Relaxed structures: Fm-3m LaTe(100) on Fm-3m MgO(100)

4 cells of LaTe(100) on 9 of MgO(100), with [01-1] along [011]; the film is strained by −2.9% and −2.9% in the plane and +0.8% along its normal. The learned potential PET-MAD placed the film on the substrate, for up to three pairs of terminations. DFT then relaxed up to 6 Å on each side of the interface, with the rest of the substrate held and the rest of the film rigid, and the same atoms of each slab alone.

The interface (16 La, 81 Mg, 81 O and 16 Te atoms), relaxed in r2SCAN+rVV10:
194
Lattice="8.8772 0 0 0 8.8772 0 0 0 43.2" pbc="T T F"
Mg 2.956 0 6.516
Mg 5.915 0 6.516
Mg 8.875 0 6.516
O 1.477 1.479 6.5
O 4.436 1.479 6.5
O 7.396 1.479 6.5
Mg 2.956 2.959 6.516
Mg 5.915 2.959 6.516
Mg 8.875 2.959 6.516
O 1.477 4.438 6.5
O 4.436 4.438 6.5
O 7.396 4.438 6.5
Mg 2.956 5.918 6.516
Mg 5.915 5.918 6.516
Mg 8.875 5.918 6.516
O 1.477 7.397 6.5
O 4.436 7.397 6.5
O 7.396 7.397 6.5
O 2.956 -0.001 8.623
O 5.915 -0.001 8.623
O 8.874 -0.001 8.623
Mg 1.477 1.479 8.604
Mg 4.436 1.479 8.604
Mg 7.395 1.479 8.604
O 2.956 2.958 8.623
O 5.915 2.958 8.623
O 8.874 2.958 8.623
Mg 1.477 4.439 8.604
Mg 4.436 4.439 8.604
Mg 7.395 4.439 8.604
O 2.956 5.918 8.623
O 5.915 5.918 8.623
O 8.874 5.918 8.623
Mg 1.477 7.397 8.604
Mg 4.436 7.397 8.604
Mg 7.395 7.397 8.604
Mg 2.957 0 10.699
Mg 5.916 0 10.699
Mg 8.875 0 10.699
O 1.478 1.479 10.716
O 4.437 1.479 10.716
O 7.396 1.479 10.716
Mg 2.957 2.959 10.699
Mg 5.916 2.959 10.699
Mg 8.875 2.959 10.699
O 1.478 4.438 10.716
O 4.437 4.438 10.716
O 7.396 4.438 10.716
Mg 2.957 5.918 10.699
Mg 5.916 5.918 10.699
Mg 8.875 5.918 10.699
O 1.478 7.397 10.716
O 4.437 7.397 10.716
O 7.396 7.397 10.716
O 0 0 12.799
O 2.959 0 12.799
O 5.918 0 12.799
Mg 1.48 1.48 12.799
Mg 4.439 1.48 12.799
Mg 7.398 1.48 12.799
O 0 2.959 12.799
O 2.959 2.959 12.799
O 5.918 2.959 12.799
Mg 1.48 4.439 12.799
Mg 4.439 4.439 12.799
Mg 7.398 4.439 12.799
O 0 5.918 12.799
O 2.959 5.918 12.799
O 5.918 5.918 12.799
Mg 1.48 7.398 12.799
Mg 4.439 7.398 12.799
Mg 7.398 7.398 12.799
Mg 0 0 14.891
Mg 2.959 0 14.891
Mg 5.918 0 14.891
O 1.48 1.48 14.891
O 4.439 1.48 14.891
O 7.398 1.48 14.891
Mg 0 2.959 14.891
Mg 2.959 2.959 14.891
Mg 5.918 2.959 14.891
O 1.48 4.439 14.891
O 4.439 4.439 14.891
O 7.398 4.439 14.891
Mg 0 5.918 14.891
Mg 2.959 5.918 14.891
Mg 5.918 5.918 14.891
O 1.48 7.398 14.891
O 4.439 7.398 14.891
O 7.398 7.398 14.891
O 0 0 16.984
O 2.959 0 16.984
O 5.918 0 16.984
Mg 1.48 1.48 16.984
Mg 4.439 1.48 16.984
Mg 7.398 1.48 16.984
O 0 2.959 16.984
O 2.959 2.959 16.984
O 5.918 2.959 16.984
Mg 1.48 4.439 16.984
Mg 4.439 4.439 16.984
Mg 7.398 4.439 16.984
O 0 5.918 16.984
O 2.959 5.918 16.984
O 5.918 5.918 16.984
Mg 1.48 7.398 16.984
Mg 4.439 7.398 16.984
Mg 7.398 7.398 16.984
Mg 0.004 0.004 19.089
Mg 2.955 0.004 19.089
Mg 5.918 0.005 19.084
O 1.479 1.48 19.096
O 4.433 1.48 19.09
O 7.404 1.48 19.09
Mg 0.004 2.955 19.09
Mg 2.955 2.955 19.089
Mg 5.918 2.954 19.085
O 1.479 4.433 19.09
O 4.433 4.433 19.081
O 7.403 4.433 19.082
Mg 0.005 5.918 19.085
Mg 2.953 5.918 19.084
Mg 5.918 5.918 19.076
O 1.479 7.404 19.09
O 4.433 7.404 19.081
O 7.403 7.403 19.081
O 5.918 5.918 21.132
O 0.012 0.013 21.22
O 2.946 0.013 21.217
O 5.918 0.007 21.171
Mg 1.479 1.48 21.217
Mg 4.434 1.48 21.205
Mg 7.402 1.48 21.207
O 0.012 2.947 21.222
O 2.946 2.947 21.22
O 5.918 2.953 21.173
Mg 1.479 4.434 21.206
Mg 4.433 4.433 21.17
Mg 7.403 4.433 21.172
O 0.006 5.918 21.173
O 2.952 5.918 21.17
Mg 1.479 7.402 21.205
Mg 4.433 7.403 21.168
Mg 7.403 7.403 21.17
O 4.455 4.457 23.243
O 7.378 4.457 23.249
Mg 2.98 5.92 23.248
Mg 5.916 5.919 23.167
O 4.455 7.38 23.239
O 7.378 7.38 23.244
Mg 5.917 8.856 23.248
O 4.46 1.479 23.33
O 7.375 1.479 23.337
Mg 2.981 2.98 23.348
Mg 5.917 2.98 23.253
O 1.48 4.462 23.337
Mg 8.856 5.92 23.253
O 1.48 7.377 23.33
Mg 2.981 8.855 23.344
Mg 8.856 2.98 23.354
Mg 8.856 8.855 23.35
O 1.481 1.478 23.53
Te 3.746 3.679 26.477
Te 8.163 3.678 26.48
Te 3.742 8.099 26.472
Te 8.167 8.101 26.475
La 1.515 1.453 26.787
La 5.954 1.449 26.937
La 1.514 5.886 26.936
La 5.957 5.891 27.009
La 3.736 3.67 29.794
La 8.175 3.677 29.795
La 3.742 8.11 29.792
La 8.169 8.103 29.793
Te 1.514 1.448 29.998
Te 5.958 1.454 30.07
Te 1.52 5.893 30.07
Te 5.952 5.887 30.109
Te 3.737 3.671 33.075
Te 8.176 3.671 33.075
Te 3.737 8.11 33.075
Te 8.176 8.11 33.075
La 1.517 1.451 33.281
La 5.955 1.451 33.281
La 1.517 5.889 33.281
La 5.955 5.889 33.281
La 3.738 3.675 36.175
La 8.177 3.675 36.175
La 3.738 8.114 36.175
La 8.177 8.114 36.175
Te 1.518 1.454 36.656
Te 5.957 1.454 36.656
Te 1.518 5.893 36.656
Te 5.957 5.893 36.656

The strained slab of Fm-3m LaTe(100) alone (16 La and 16 Te atoms), relaxed in r2SCAN+rVV10:
32
Lattice="8.8772 0 0 0 8.8772 0 0 0 24" pbc="T T F"
Te 3.75 3.677 6.852
Te 8.189 3.677 6.855
Te 3.75 8.116 6.854
Te 8.189 8.116 6.857
La 1.532 1.458 7.427
La 5.969 1.458 7.427
La 1.532 5.896 7.427
La 5.97 5.896 7.427
La 3.751 3.675 10.226
La 8.189 3.676 10.228
La 3.75 8.114 10.227
La 8.189 8.113 10.23
Te 1.531 1.456 10.546
Te 5.97 1.456 10.546
Te 1.532 5.894 10.546
Te 5.969 5.894 10.546
Te 3.752 3.675 13.536
Te 8.19 3.675 13.536
Te 3.752 8.113 13.536
Te 8.19 8.113 13.536
La 1.531 1.455 13.742
La 5.97 1.455 13.742
La 1.531 5.893 13.742
La 5.97 5.893 13.742
La 3.752 3.679 16.636
La 8.191 3.679 16.636
La 3.752 8.117 16.636
La 8.191 8.117 16.636
Te 1.532 1.458 17.117
Te 5.971 1.458 17.117
Te 1.532 5.897 17.117
Te 5.971 5.897 17.117
